Relaxed point defects in Zn3BeS4 (R3m)

Each is one defect in a periodic cell, named by the atoms that it adds and removes. Nearby atoms may have rearranged, and its site needn't be the most stable one. Unless it was free, the lattice is the bulk crystal's, which may come from another functional.

One interstitial Ni atom (Be7NiS28Zn21, charge +3, atomic moments summing to 1 μB), loosely relaxed in r2SCAN:
57
Lattice="-9.3054 3.2235 0 -1.8611 9.6705 0 0 -4.298 -12.1981" pbc="T T T"
Zn -9.285 -1.068 -12.16
Zn -5.569 -1.074 -12.17
Zn -9.286 5.391 -12.175
Zn -1.844 -1.063 -12.145
Zn -7.55 2.088 -12.121
Zn -3.592 2.083 -12.124
Zn -5.567 5.503 -12.124
S -5.568 3.223 -11.374
S -1.821 -3.207 -11.347
S -7.422 -0.017 -11.343
S -3.715 -0.025 -11.338
S -1.828 3.242 -11.344
S -9.308 3.257 -11.346
S -7.445 6.46 -11.339
Be -7.433 0.002 -9.241
Be -3.699 0.004 -9.234
Be -9.294 3.232 -9.243
Be -5.573 3.222 -9.16
Be -1.838 3.227 -9.24
Be -7.426 6.462 -9.234
Be -3.707 6.464 -9.241
S -9.286 1.084 -8.664
S -5.567 1.089 -8.654
S -1.841 1.086 -8.653
S -7.423 4.301 -8.653
S -3.715 4.301 -8.667
S -9.29 7.53 -8.649
S -5.566 7.529 -8.647
Zn -9.269 1.095 -6.371
Zn -1.828 1.1 -6.358
Zn -3.709 4.294 -6.369
Zn -9.299 7.534 -6.361
Zn -5.581 1.096 -6.348
Zn -7.419 4.304 -6.346
Zn -5.556 7.54 -6.349
S -1.834 -1.055 -5.509
S -3.711 2.144 -5.495
S -7.437 2.165 -5.468
S -9.279 5.39 -5.479
S -5.563 5.381 -5.501
S -1.868 5.386 -5.506
S -7.438 8.605 -5.51
Zn -7.42 2.168 -3.177
Zn -3.68 2.261 -3.229
Zn -5.569 5.262 -3.24
Zn -1.76 5.328 -3.241
Zn -9.378 5.354 -3.21
Zn -7.53 8.674 -3.249
Zn -3.572 8.661 -3.25
S -5.552 3.19 -2.293
S -1.839 3.245 -2.277
S -9.245 3.271 -2.283
S -7.395 6.482 -2.304
S -3.722 6.464 -2.317
S -9.333 9.701 -2.298
S -5.559 9.667 -2.331
Ni -5.538 7.561 -1.465

One interstitial Ni atom (Be16NiS64Zn48), relaxed in r2SCAN:
129
Lattice="-14.8887 0 0 -7.4443 -12.894 0 -7.4443 4.298 12.1981" pbc="T T T"
Zn -16.748 -9.674 0.012
Zn -11.165 -6.452 -0.001
Zn -16.748 -3.229 0
Zn -9.304 -3.228 -0.001
Zn -14.889 -0.007 -0.001
S -20.474 -11.825 0.83
S -16.748 -11.83 0.822
S -13.018 -11.828 0.826
S -9.302 -11.823 0.836
S -18.618 -8.596 0.82
S -14.879 -8.597 0.822
S -11.165 -8.602 0.83
S -7.445 -8.601 0.831
S -16.749 -5.376 0.831
S -13.027 -5.376 0.832
S -9.305 -5.376 0.833
S -5.583 -5.376 0.833
S -14.886 -2.154 0.834
S -11.166 -2.152 0.832
S -7.442 -2.152 0.831
S -3.721 -2.156 0.834
Be -12.959 -11.851 2.905
Be -20.522 -11.84 2.909
Be -16.73 -11.826 2.907
Be -9.299 -11.817 2.926
Be -18.628 -8.591 2.911
Be -14.866 -8.601 2.909
Be -11.165 -8.591 2.92
Be -7.446 -8.587 2.922
Be -13.024 -5.371 2.922
Be -9.303 -5.367 2.924
Be -5.586 -5.371 2.923
Be -16.75 -5.317 2.91
Be -14.888 -2.144 2.924
Be -11.161 -2.144 2.922
Be -7.443 -2.144 2.921
Be -3.716 -2.147 2.924
S -14.809 -10.772 3.534
S -22.339 -10.74 3.544
S -18.67 -10.742 3.543
S -11.149 -10.745 3.543
S -20.483 -7.51 3.548
S -16.762 -7.476 3.543
S -13.02 -7.515 3.545
S -9.307 -7.516 3.544
S -18.612 -4.287 3.543
S -14.884 -4.287 3.544
S -11.165 -4.292 3.543
S -7.442 -4.29 3.544
S -16.746 -1.071 3.544
S -13.03 -1.074 3.543
S -9.301 -1.071 3.544
S -5.57 -1.078 3.542
Ni -16.712 -9.712 3.864
Zn -22.332 -10.745 5.873
Zn -18.615 -10.743 5.884
Zn -14.888 -10.743 5.877
Zn -11.167 -10.745 5.873
Zn -20.476 -7.518 5.87
Zn -16.75 -7.518 5.884
Zn -13.025 -7.52 5.869
Zn -9.305 -7.518 5.872
Zn -18.609 -4.297 5.872
Zn -14.888 -4.298 5.873
Zn -11.164 -4.297 5.871
Zn -7.446 -4.296 5.872
Zn -16.749 -1.074 5.872
Zn -13.027 -1.073 5.872
Zn -9.304 -1.073 5.868
Zn -5.581 -1.072 5.871
S -24.195 -9.667 6.716
S -20.476 -9.663 6.721
S -13.027 -9.665 6.718
S -22.335 -6.441 6.721
S -18.614 -6.444 6.719
S -14.886 -6.445 6.718
S -11.167 -6.443 6.718
S -20.471 -3.22 6.714
S -16.748 -3.221 6.718
S -13.027 -3.22 6.715
S -9.306 -3.218 6.717
S -18.609 0.003 6.719
S -14.888 0.002 6.718
S -11.165 0.002 6.717
S -7.444 0.003 6.715
S -16.751 -9.668 6.757
Zn -24.193 -9.669 9.036
Zn -20.476 -9.671 9.038
Zn -13.023 -9.671 9.036
Zn -22.337 -6.445 9.039
Zn -18.612 -6.446 9.037
Zn -14.888 -6.446 9.036
Zn -11.161 -6.444 9.037
Zn -20.472 -3.224 9.034
Zn -16.749 -3.224 9.038
Zn -13.026 -3.224 9.035
Zn -9.305 -3.228 9.036
Zn -18.609 -0.001 9.038
Zn -14.889 -0.001 9.038
Zn -11.168 -0.002 9.036
Zn -7.44 -0.002 9.034
Zn -16.749 -9.673 9.083
S -26.054 -8.593 9.877
S -22.333 -8.593 9.879
S -18.618 -8.591 9.883
S -14.881 -8.592 9.884
S -24.194 -5.369 9.886
S -20.472 -5.371 9.875
S -16.75 -5.372 9.878
S -13.026 -5.371 9.874
S -22.333 -2.148 9.875
S -18.611 -2.149 9.879
S -14.888 -2.149 9.879
S -11.166 -2.148 9.876
S -20.47 1.076 9.878
S -16.749 1.077 9.879
S -13.028 1.076 9.879
S -9.304 1.065 9.885
Zn -20.469 -5.377 12.191
Zn -16.748 -5.378 12.195
Zn -13.028 -5.376 12.191
Zn -22.329 -2.154 12.192
Zn -14.888 -2.154 12.197
Zn -11.169 -2.153 12.193
Zn -20.469 1.069 12.195
Zn -13.027 1.069 12.196
Zn -18.609 4.291 12.194
Zn -14.888 4.292 12.195
Zn -11.159 4.289 12.196
